Relaxed structures from a DFT study of these cases:
- an O vacancy with added H near the interface of amorphous HfO2 on amorphous In3GaZn2O8
- an O vacancy near the interface of amorphous HfO2 on amorphous In3GaZn2O8

They can include metastable forms and reference structures, such as a clean host or a free molecule. Learned potentials proposed many of the starting structures, and made any amorphous part.

A periodic cell (Ga10HHf40In30O159Zn20, charge +3), relaxed in HSE06:
260
Lattice="11 0 0 0 11 0 0 0 26.6804" pbc="T T T"
O 7.945 2.268 0.047
In 1.753 9.253 0.131
O 4.532 5.547 0.261
H 7.577 3.071 0.479
O 4.098 0.235 0.637
O 3.537 8.275 0.554
Ga 0.943 4.155 0.676
O 10.591 5.51 0.924
Zn 4.948 1.914 1.091
In 9.778 1.944 1.069
O 0.387 7.885 1.089
O 7.324 4.712 1.249
O 6.821 9.894 1.277
O 8.812 7.495 1.745
In 9.934 9.431 1.736
O 0.903 10.323 1.787
O 0.651 2.701 1.881
O 2.039 5.142 1.873
In 3.76 6.553 1.908
In 4.659 9.692 1.962
O 9.187 0.3 2.347
In 8.947 5.309 2.347
Ga 0.799 6.495 2.342
Zn 7.09 8.145 2.275
In 1.878 1.065 2.395
Zn 5.986 4.12 2.426
Zn 7.205 0.403 2.474
O 6.351 2.22 2.541
O 3.578 2.289 2.546
O 5.252 7.774 2.807
O 9.236 3.208 2.857
O 2.212 7.413 3.103
O 3.113 10.507 3.213
Zn 3.069 3.995 3.285
O 4.706 5.129 3.354
O 10.591 5.978 3.629
O 5.747 10.729 3.63
In 1.632 9.204 3.804
Zn 4.351 1.026 3.949
O 10.422 9.162 3.861
Zn 7.762 2.53 3.988
In 0.02 3.518 4.068
O 7.952 5.698 4.211
O 0.675 1.35 4.263
O 7.368 8.28 4.392
In 9.959 0.151 4.519
In 5.677 6.631 4.643
In 9.307 7.425 4.603
O 1.886 4.09 4.754
O 8.036 0.738 4.875
In 6.634 9.934 5.354
O 3.483 1.365 5.582
O 7.059 3.174 5.692
O 9.801 3.754 5.673
O 3.801 6.934 5.68
O 1.845 9.222 5.84
Ga 8.09 4.742 5.867
In 1.552 1.129 6.298
In 2.607 5.292 6.288
O 6.385 5.695 6.311
O 4.771 9.689 6.376
O 10.684 0.057 6.495
O 9.819 7.967 6.508
Ga 3.373 8.464 6.615
In 7.647 1.454 6.942
Zn 5.518 3.574 6.919
Ga 4.271 0.389 6.971
Zn 0.275 9.167 6.996
O 7.507 10.37 7.159
O 5.6 1.562 7.388
O 3.89 4.322 7.511
O 8.808 5.33 7.484
O 1.008 5.548 7.497
In 10.582 3.997 7.692
O 2.732 0.256 7.928
O 0.872 2.272 7.926
Ga 9.137 7.069 7.937
O 9.111 2.321 8.043
Zn 6.355 6.084 8.177
O 2.882 8.089 8.34
In 10.317 0.597 8.574
O 7.531 7.599 8.718
O 6.353 4.104 8.771
O 0.473 9.776 8.855
Zn 1.473 6.736 9.013
In 7.051 9.689 9.074
O 10.416 7.057 9.265
Zn 5.45 1.351 9.44
Zn 2.125 1.958 9.4
O 5.054 10.415 9.545
In 4.33 4.476 9.584
In 2.597 9.795 9.564
O 7.322 1.289 9.681
In 8.044 3.395 9.722
O 9.046 10.077 9.719
O 10.059 4.255 9.788
O 5.291 6.421 9.835
O 3.996 2.464 9.882
O 2.668 5.67 10.256
Ga 10.498 8.825 10.266
O 10.447 1.22 10.522
O 1.33 8.067 10.723
O 2.325 0.464 10.765
Ga 9.814 5.932 10.759
In 7.016 7.086 10.994
O 8.02 5.298 11.12
In 3.785 7.214 11.094
In 8.528 0.62 11.231
O 1.662 2.975 11.199
O 6.67 9.1 11.153
O 9.179 7.688 11.31
O 3.597 9.17 11.541
Ga 5.187 10.151 11.516
In 10.626 3.047 11.59
O 8.535 2.735 11.735
Zn 0.759 0.405 11.861
In 3.581 1.925 11.94
O 4.063 4.081 12.076
In 2.051 4.796 12.109
O 10.895 5.267 12.148
O 10.803 9.712 12.089
O 5.442 0.892 12.205
O 5.397 6.775 12.532
Zn 8.056 4.247 12.844
In 1.321 8.345 12.8
O 8.064 10.747 13.004
In 9.112 8.833 13.067
O 10.831 1.526 13.181
Ga 5.01 5.107 13.227
O 2.591 6.609 13.189
O 2.634 1.051 13.606
O 6.413 4.077 13.74
O 5.234 9.885 13.687
O 1.221 3.947 13.945
O 10.689 7.531 13.861
O 7.72 7.737 14.029
Zn 5.862 8.064 13.986
Hf 6.411 0.4 14.217
Hf 10.979 5.615 14.324
Zn 3.403 10.388 14.33
O 9.193 4.655 14.358
Zn 9.816 0.73 14.716
Hf 1.188 2.054 14.703
O 2.244 8.782 14.682
O 5.199 1.923 15.047
O 4.361 5.285 14.976
Hf 3.172 6.963 15.302
O 8.159 0.248 15.427
O 0.55 0.031 15.471
Zn 8.272 6.746 15.517
O 10.381 2.46 15.683
Hf 5.85 3.864 15.7
O 4.892 8.004 15.679
O 1.478 5.928 15.783
O 9.995 5.962 16.238
O 5.901 10.81 16.223
O 2.394 2.392 16.322
O 7.523 2.714 16.303
Hf 9.186 3.925 16.341
O 7.029 5.384 16.332
O 3.218 10.691 16.298
Hf 1.433 9.717 16.648
Hf 4.346 1.26 16.805
O 7.646 7.947 17.018
Hf 5.855 8.958 17.239
Hf 7.801 0.851 17.302
O 4.79 3.355 17.323
O 2.534 7.753 17.263
O 10.842 8.271 17.31
O 10.976 4.043 17.633
Hf 0.599 6.36 17.574
O 9.568 10.708 17.913
Hf 1.757 3.137 18.038
O 8.551 4.58 18.19
O 5.938 1.268 18.308
Hf 7.006 5.993 18.315
O 5.275 7.323 18.331
Hf 9.104 8.757 18.279
O 7.274 10.035 18.475
O 1.771 10.298 18.525
O 3.299 1.883 18.694
O 8.934 1.955 18.656
O 2.098 5.055 18.661
O 4.71 9.785 18.82
Hf 3.467 8.125 19.128
O 0.623 1.941 19.274
Hf 5.188 2.985 19.377
Hf 9.894 3.643 19.429
O 5.98 4.783 19.42
O 8.284 7.152 19.4
O 10.65 5.91 19.463
O 1.472 7.693 19.732
Hf 9.881 0.427 19.811
Hf 2.506 0.492 19.997
O 10.052 9.179 20.046
Hf 6.173 10.975 20.078
Hf 1.546 5.763 20.549
O 3.667 6.61 20.485
O 6.714 2.219 20.562
O 4.497 0.974 20.693
O 8.628 4.557 20.731
O 2.953 9.566 20.816
O 0.485 4.024 20.93
O 8.13 10.855 20.9
O 0.58 0.064 20.995
O 4.163 3.656 21.016
Hf 9.329 6.408 21.031
O 9.565 2.145 21.167
Hf 0.762 8.982 21.21
O 2.302 1.816 21.636
O 5.94 9.666 21.69
O 0.161 6.994 21.893
Hf 0.418 2.235 21.992
Hf 7.603 3.284 21.956
Hf 4.46 5.459 21.992
O 7.987 7.615 21.979
O 6.486 5.015 22.313
O 2.352 5.648 22.426
Hf 4.091 2.139 22.535
Hf 7.975 9.551 22.498
Hf 4.092 9.195 22.591
O 10.004 9.449 22.829
O 2.029 8.597 22.893
O 9.037 5.481 23.005
O 4.848 7.279 23.103
O 4.119 0.109 23.161
O 6.129 2.138 23.17
O 4.117 4.059 23.484
O 0.283 0.846 23.642
Hf 7.304 6.439 23.603
O 0.377 3.363 23.695
Hf 1.445 6.869 23.723
O 8.424 2.989 23.914
O 7.201 8.461 24.173
O 8.311 10.9 24.357
O 3.105 1.962 24.478
Hf 9.832 4.369 24.532
Hf 10.348 10.333 24.634
O 4.043 9.173 24.737
Hf 7.046 1.741 24.884
O 5.82 5.696 24.854
O 0.058 5.979 24.925
O 2.884 6.261 25.005
Hf 3.91 0.196 25.214
Hf 1.05 1.929 25.195
O 0.424 8.518 25.205
O 6.022 0.074 25.435
Hf 4 4.157 25.445
Hf 4.542 7.313 25.39
O 8.51 6.05 25.461
O 1.946 10.982 25.669
Hf 7.198 9.495 25.922
O 5.375 2.715 25.972
O 10.572 0.729 26.179
O 10.614 3.307 26.158
O 2.227 3.5 26.212
Hf 10.1 7.149 26.29
O 9.204 9.151 26.293
O 6.216 7.835 26.534
Zn 6.749 5.881 26.596

A periodic cell (Ga10HHf40In30O159Zn20, charge +1), relaxed in HSE06:
260
Lattice="11 0 0 0 11 0 0 0 26.6804" pbc="T T T"
O 5.238 3.319 0.031
H 8.114 1.369 0.108
O 4.348 5.781 0.311
In 1.779 9.211 0.275
O 4.125 0.152 0.58
Ga 0.821 4.105 0.727
O 3.564 8.308 0.67
O 10.444 5.485 0.906
In 9.639 1.894 1.001
O 0.335 7.825 1.138
Zn 4.835 1.817 1.165
O 6.81 10.007 1.21
O 7.089 5.405 1.383
Zn 6.874 7.462 1.596
In 9.865 9.371 1.824
O 0.845 10.291 1.817
O 0.517 2.671 1.94
O 1.924 5.099 1.91
Zn 5.778 4.109 1.994
In 4.777 9.654 1.998
In 3.682 6.569 2.069
O 8.71 7.623 2.273
O 9.204 0.279 2.432
In 8.858 5.289 2.404
Ga 0.718 6.459 2.393
Zn 7.207 0.411 2.463
In 1.743 1.031 2.478
O 6.349 2.246 2.462
O 3.46 2.193 2.614
O 9.1 3.213 2.805
O 5.314 7.72 2.802
O 2.118 7.358 3.212
O 3.084 10.431 3.198
Zn 3.038 3.939 3.329
O 4.659 5.056 3.308
O 10.534 5.859 3.655
O 5.735 10.731 3.658
Zn 7.606 2.529 3.944
In 1.623 9.173 3.919
Zn 4.262 0.931 3.975
In 10.942 3.559 4.042
O 10.451 9.18 3.965
O 0.618 1.367 4.319
O 7.893 5.643 4.28
In 9.129 7.479 4.522
In 9.905 0.161 4.55
In 5.725 6.545 4.658
O 1.838 4.036 4.797
O 7.973 0.704 4.898
O 7.172 8.088 4.96
In 6.57 9.929 5.418
O 3.426 1.346 5.602
O 7.035 3.101 5.695
O 9.77 3.707 5.702
O 3.811 6.88 5.746
Ga 8.054 4.674 5.882
O 1.863 9.126 5.954
In 1.491 1.218 6.32
In 2.578 5.25 6.31
O 6.259 5.472 6.347
O 10.665 0.057 6.53
O 9.82 7.916 6.456
O 4.713 9.705 6.455
Ga 3.406 8.398 6.705
In 7.609 1.452 6.939
Zn 5.469 3.575 6.907
Ga 4.207 0.405 7.008
Zn 0.214 9.148 6.977
O 7.483 10.392 7.222
O 5.555 1.553 7.42
O 8.731 5.323 7.5
O 0.972 5.545 7.516
O 3.79 4.204 7.55
In 10.521 4.001 7.713
Ga 9.104 7.08 7.892
O 2.66 0.314 7.957
O 0.816 2.305 7.959
O 9.057 2.3 8.083
Zn 6.445 6.008 8.158
O 2.981 8.059 8.492
In 10.264 0.57 8.592
O 7.514 7.596 8.716
O 6.335 4.025 8.811
O 0.446 9.736 8.861
Zn 1.387 6.694 9.044
In 7.017 9.687 9.105
O 10.347 7.035 9.262
Zn 2.082 1.997 9.418
Zn 5.434 1.33 9.457
In 2.538 9.863 9.545
In 4.332 4.426 9.587
O 4.979 10.403 9.577
O 7.294 1.227 9.758
In 8.014 3.337 9.779
O 10.014 4.237 9.808
O 5.335 6.355 9.768
O 9.028 10.049 9.754
O 3.974 2.431 9.911
O 2.68 5.656 10.236
Ga 10.462 8.788 10.277
O 10.425 1.219 10.528
In 3.797 7.327 10.718
O 1.265 7.979 10.723
O 2.278 0.482 10.779
Ga 9.772 5.91 10.776
In 6.987 7.053 11.016
O 6.576 9.054 11.134
O 1.641 3.001 11.19
O 7.986 5.268 11.164
In 8.541 0.588 11.282
O 9.136 7.663 11.33
O 3.506 9.144 11.537
In 10.614 3.05 11.625
Ga 5.117 10.13 11.551
O 8.517 2.709 11.793
Zn 0.728 0.374 11.877
In 3.553 1.931 11.952
O 4.043 4.067 12.092
In 2.046 4.826 12.095
O 10.79 9.676 12.083
O 5.411 0.884 12.219
O 10.872 5.255 12.152
O 5.26 6.794 12.459
In 1.322 8.311 12.791
Zn 8.082 4.243 12.916
O 8.033 10.662 13.015
In 9.106 8.781 13.103
O 10.808 1.507 13.17
Ga 4.976 5.136 13.219
O 2.288 6.494 13.396
O 2.619 1.002 13.576
O 5.181 9.851 13.641
O 6.404 4.154 13.762
O 1.222 3.903 13.928
O 10.664 7.545 13.906
Zn 5.816 8.027 13.933
O 7.676 7.681 14.032
Hf 6.365 0.396 14.191
Zn 3.373 10.361 14.338
O 9.265 4.63 14.394
Hf 0.068 5.634 14.362
Zn 9.805 0.726 14.724
Hf 1.196 2.038 14.679
O 2.238 8.77 14.677
O 4.339 5.313 14.972
O 5.242 1.935 15.063
O 8.086 0.427 15.38
Hf 3.125 6.968 15.357
O 0.505 10.95 15.393
Zn 8.315 6.724 15.53
O 10.453 2.43 15.677
Hf 5.848 3.909 15.726
O 4.892 7.976 15.661
O 1.531 5.843 15.904
O 5.859 10.749 16.148
O 2.489 2.387 16.212
O 10.047 5.978 16.241
O 7.519 2.815 16.345
O 3.133 10.727 16.296
Hf 9.285 3.892 16.387
O 6.987 5.447 16.364
Hf 1.389 9.733 16.652
Hf 4.361 1.224 16.803
O 7.67 7.944 17.045
Hf 5.832 8.929 17.173
Hf 7.814 0.93 17.294
O 4.701 3.402 17.313
O 2.511 7.826 17.291
O 10.821 8.301 17.386
O 0.152 4.112 17.59
Hf 0.654 6.428 17.648
O 9.5 10.676 17.663
Hf 2.028 3.32 17.888
O 9.264 2.065 18.237
O 8.662 4.652 18.189
O 5.959 1.265 18.271
Hf 7.099 6.009 18.328
Hf 9.061 8.804 18.339
O 5.333 7.37 18.403
O 4.536 9.881 18.53
O 7.255 10.032 18.515
O 1.321 10.668 18.469
O 3.385 1.898 18.657
O 2.213 5.168 18.719
O 0.914 2.135 19.116
Hf 10.515 0.554 19.207
O 6.031 4.776 19.337
Hf 3.643 8.137 19.343
Hf 5.258 2.97 19.387
Hf 10.074 3.667 19.387
O 10.714 5.887 19.495
O 8.37 7.169 19.48
O 1.533 7.719 19.755
O 10.046 9.462 20.024
Hf 5.965 10.707 20.028
Hf 2.536 0.649 20.05
O 6.844 2.34 20.45
Hf 1.571 5.775 20.607
O 3.668 6.568 20.646
O 4.537 1.011 20.699
O 9.833 1.931 20.676
O 8.743 4.487 20.701
O 2.773 9.695 20.738
O 5.165 9.034 20.891
O 0.679 0.179 20.977
O 0.494 4.007 21.004
O 4.341 3.636 21.123
Hf 9.36 6.33 21.098
Hf 0.769 9.072 21.195
O 7.39 10.641 21.422
O 2.331 1.901 21.702
Hf 7.529 3.417 21.888
O 0.162 6.978 21.889
Hf 0.333 2.151 22.01
O 8.136 7.625 22.07
Hf 4.435 5.432 22.172
O 6.462 5.128 22.321
O 2.316 5.567 22.498
Hf 4.154 2.116 22.617
Hf 4.031 9.081 22.566
Hf 8.335 9.527 22.654
O 2.075 8.523 22.832
O 10.339 9.433 22.862
O 8.887 5.368 23.038
O 4.273 0.019 23.107
O 6.241 2.249 23.211
O 8.913 2.576 23.215
O 4.963 7.265 23.18
O 0.44 0.794 23.634
O 4.118 3.993 23.625
Hf 7.244 6.552 23.675
O 0.439 3.287 23.763
Hf 1.421 6.819 23.764
O 7.243 8.632 24.144
O 8.636 10.853 24.398
Hf 9.721 4.187 24.473
Hf 7.544 1.68 24.578
O 3.215 1.848 24.589
O 4.077 9.107 24.747
Hf 10.744 10.278 24.739
O 0.001 5.837 24.849
O 5.798 5.697 24.947
O 2.899 6.259 24.987
Hf 3.996 0.061 25.203
Hf 1.123 1.958 25.193
O 0.55 8.347 25.225
O 6.163 0.286 25.321
O 7.994 3.467 25.384
O 8.464 6.268 25.423
O 1.923 10.734 25.516
Hf 3.881 4.31 25.598
Hf 4.602 7.316 25.563
Hf 7.318 9.675 25.946
O 10.745 0.726 26.196
O 10.594 3.246 26.183
Zn 6.953 4.837 26.244
Hf 10.141 7.057 26.212
O 2.168 3.5 26.272
O 9.296 9.091 26.368
O 6.281 8.013 26.474

A periodic cell (Ga10Hf40In30O160Zn20), relaxed in r2SCAN:
260
Lattice="11 0 0 0 11 0 0 0 26.6804" pbc="T T T"
O 7.86 1.72 0.004
O 4.462 5.519 0.206
In 1.781 9.213 0.154
O 4.03 0.194 0.526
O 3.574 8.206 0.502
Ga 0.877 4.142 0.68
O 10.523 5.461 0.899
Zn 4.96 1.9 0.961
O 0.429 7.812 1.048
In 9.728 1.894 1.089
O 6.805 9.837 1.147
O 6.964 1.879 1.192
O 7.042 5.287 1.584
O 8.86 7.484 1.585
Zn 6.971 7.806 1.738
O 0.885 10.338 1.684
O 0.61 2.668 1.829
In 9.954 9.384 1.782
O 2.011 5.119 1.861
In 3.787 6.519 1.945
In 4.699 9.716 1.986
O 3.561 2.327 2.312
Zn 7.251 0.312 2.427
O 9.216 0.257 2.389
In 1.892 1.038 2.407
In 8.934 5.309 2.38
Ga 0.828 6.499 2.37
Zn 5.982 4.146 2.623
O 5.319 7.778 2.736
O 9.164 3.204 2.834
O 2.247 7.408 3.128
O 3.135 10.498 3.209
O 6.05 2.445 3.311
Zn 3.071 3.943 3.268
O 4.591 5.199 3.456
O 10.62 5.939 3.635
O 5.804 10.734 3.575
Zn 4.58 1.298 3.87
O 10.503 9.099 3.89
In 0.009 3.558 4.034
In 1.724 9.185 3.955
Zn 7.794 2.478 4.099
O 0.676 1.41 4.242
O 8.001 5.676 4.285
In 10.016 0.111 4.556
O 7.344 8.19 4.629
In 5.782 6.666 4.656
In 9.318 7.435 4.676
O 1.93 3.97 4.802
O 8.091 0.703 4.972
O 3.528 1.396 5.443
In 6.686 9.964 5.355
O 9.881 3.821 5.724
O 3.921 6.928 5.779
O 7.199 3.143 5.873
Ga 8.148 4.74 5.929
O 1.939 9.069 6.001
In 1.594 1.4 6.231
In 2.68 5.28 6.248
O 6.377 5.595 6.348
O 4.818 9.713 6.427
O 10.817 0.115 6.54
O 9.869 8.049 6.575
Ga 3.509 8.423 6.742
Ga 4.277 0.446 6.837
Zn 5.563 3.603 6.878
In 7.695 1.423 7.045
Zn 0.339 9.218 7.045
O 7.556 10.342 7.222
O 5.604 1.559 7.404
O 3.878 4.21 7.514
O 1.069 5.633 7.471
O 8.815 5.392 7.564
In 10.624 4.085 7.726
O 2.765 0.416 7.866
O 0.919 2.388 7.971
Ga 9.139 7.157 7.969
O 9.163 2.362 8.136
Zn 6.459 6.079 8.171
In 10.42 0.639 8.586
O 3.079 8.108 8.551
O 6.384 4.079 8.802
O 7.545 7.638 8.791
O 0.596 9.796 8.928
Zn 1.442 6.736 9.016
In 7.075 9.752 9.13
O 10.427 7.093 9.289
Zn 5.435 1.341 9.399
Zn 2.166 2.088 9.417
In 2.705 10.009 9.48
In 4.387 4.47 9.563
O 4.952 10.416 9.642
O 7.31 1.162 9.668
In 8.085 3.414 9.735
O 10.115 4.307 9.84
O 5.371 6.413 9.794
O 9.134 10.07 9.752
O 4.04 2.473 9.939
O 2.715 5.66 10.202
Ga 10.568 8.835 10.298
O 10.499 1.259 10.546
In 3.773 7.409 10.66
O 2.355 0.554 10.793
Ga 9.838 5.977 10.791
O 1.328 7.917 10.774
In 7.029 7.125 11.044
O 8.038 5.321 11.147
In 8.583 0.613 11.231
O 1.687 3.029 11.221
O 6.652 9.151 11.185
O 9.197 7.717 11.355
In 10.648 3.09 11.633
Ga 5.144 10.165 11.594
O 8.529 2.733 11.742
O 3.523 9.182 11.662
Zn 0.795 0.422 11.871
In 3.607 1.973 11.991
O 4.07 4.104 12.112
In 2.081 4.878 12.076
O 10.875 9.724 12.103
O 10.914 5.312 12.184
O 5.468 0.917 12.267
O 5.293 6.851 12.481
Zn 8.105 4.283 12.849
In 1.416 8.376 12.805
O 8.108 10.764 13.033
In 9.161 8.85 13.117
O 10.817 1.518 13.184
Ga 5.034 5.181 13.191
O 2.312 6.508 13.436
O 2.631 1.042 13.632
O 6.441 4.146 13.715
O 5.243 9.887 13.702
O 1.213 3.917 13.946
O 10.715 7.609 13.943
O 7.696 7.696 13.968
Zn 5.831 8.047 13.97
Hf 6.42 0.414 14.213
O 9.263 4.684 14.342
Hf 0.083 5.679 14.338
Zn 3.416 10.389 14.343
Zn 9.8 0.701 14.686
Hf 1.171 2.063 14.702
O 2.28 8.789 14.733
O 5.197 1.948 15.02
O 4.377 5.303 14.963
Hf 3.153 6.929 15.348
O 8.165 0.215 15.443
O 0.524 0.004 15.453
Zn 8.299 6.751 15.474
O 10.355 2.421 15.693
Hf 5.852 3.884 15.663
O 4.886 8.007 15.675
O 1.512 5.837 15.896
O 10.007 5.995 16.242
O 5.882 10.822 16.201
O 2.387 2.41 16.312
O 7.529 2.723 16.258
Hf 9.206 3.937 16.301
O 7.029 5.408 16.293
O 3.208 10.713 16.306
Hf 1.419 9.71 16.623
Hf 4.336 1.282 16.782
O 7.637 7.969 16.967
Hf 5.84 8.969 17.218
Hf 7.795 0.869 17.291
O 4.784 3.388 17.297
O 2.52 7.752 17.278
O 10.836 8.294 17.294
O 10.963 4.04 17.616
Hf 0.587 6.385 17.614
O 9.569 10.72 17.89
Hf 1.745 3.146 18.034
O 8.53 4.574 18.148
Hf 9.086 8.767 18.247
O 5.919 1.279 18.268
Hf 6.996 5.997 18.279
O 5.266 7.328 18.314
O 7.268 10.047 18.462
O 1.752 10.299 18.503
O 8.915 1.96 18.641
O 3.289 1.879 18.669
O 2.095 5.044 18.685
O 4.697 9.796 18.802
Hf 3.451 8.134 19.124
O 0.595 1.938 19.245
Hf 5.176 2.996 19.348
Hf 9.872 3.648 19.405
O 5.961 4.801 19.396
O 10.615 5.897 19.442
O 8.272 7.152 19.355
O 1.435 7.681 19.705
Hf 9.88 0.426 19.787
Hf 2.502 0.476 19.972
O 10.025 9.174 20.018
Hf 6.177 10.991 20.074
O 6.726 2.221 20.482
O 3.654 6.625 20.475
Hf 1.519 5.761 20.558
O 4.488 0.974 20.666
O 8.581 4.555 20.68
O 2.946 9.552 20.782
O 0.449 4.031 20.914
O 8.139 10.874 20.886
O 0.571 0.051 20.967
O 4.134 3.644 20.971
Hf 9.296 6.397 21.021
O 9.537 2.155 21.149
Hf 0.726 8.977 21.216
O 2.267 1.829 21.576
O 5.944 9.679 21.665
Hf 7.585 3.266 21.925
O 0.127 6.966 21.878
O 7.967 7.612 21.931
Hf 0.385 2.234 21.982
Hf 4.435 5.441 21.969
O 6.451 4.975 22.267
O 2.33 5.64 22.408
Hf 4.039 2.115 22.513
Hf 8.014 9.56 22.491
Hf 4.096 9.144 22.552
O 2.021 8.559 22.847
O 10.066 9.41 22.776
O 6.078 2.095 23.018
O 8.976 5.463 22.961
O 4.928 7.239 23.029
O 4.03 0.067 23.089
O 4.057 4.027 23.437
O 0.23 0.857 23.576
Hf 7.235 6.436 23.56
O 0.324 3.368 23.67
Hf 1.4 6.858 23.742
O 8.335 2.973 23.915
O 7.198 8.442 24.116
O 8.331 10.821 24.263
O 3.042 1.924 24.465
Hf 9.754 4.367 24.535
Hf 10.43 10.267 24.638
O 4.001 9.093 24.671
Hf 6.907 1.736 24.811
O 5.774 5.631 24.805
O 0.017 5.929 24.912
O 2.886 6.216 24.93
O 5.934 0.023 25.241
Hf 3.792 0.115 25.154
Hf 0.951 1.928 25.161
O 0.443 8.419 25.159
Hf 3.896 4.162 25.4
O 8.457 5.943 25.443
Hf 4.535 7.285 25.434
O 1.803 10.827 25.463
O 5.371 2.757 25.799
Hf 7.226 9.548 25.839
O 10.538 0.72 26.116
O 10.473 3.268 26.129
O 2.105 3.528 26.125
O 9.233 9.134 26.186
Hf 10.062 7.127 26.307
O 6.284 7.776 26.429
Zn 6.705 5.609 26.488
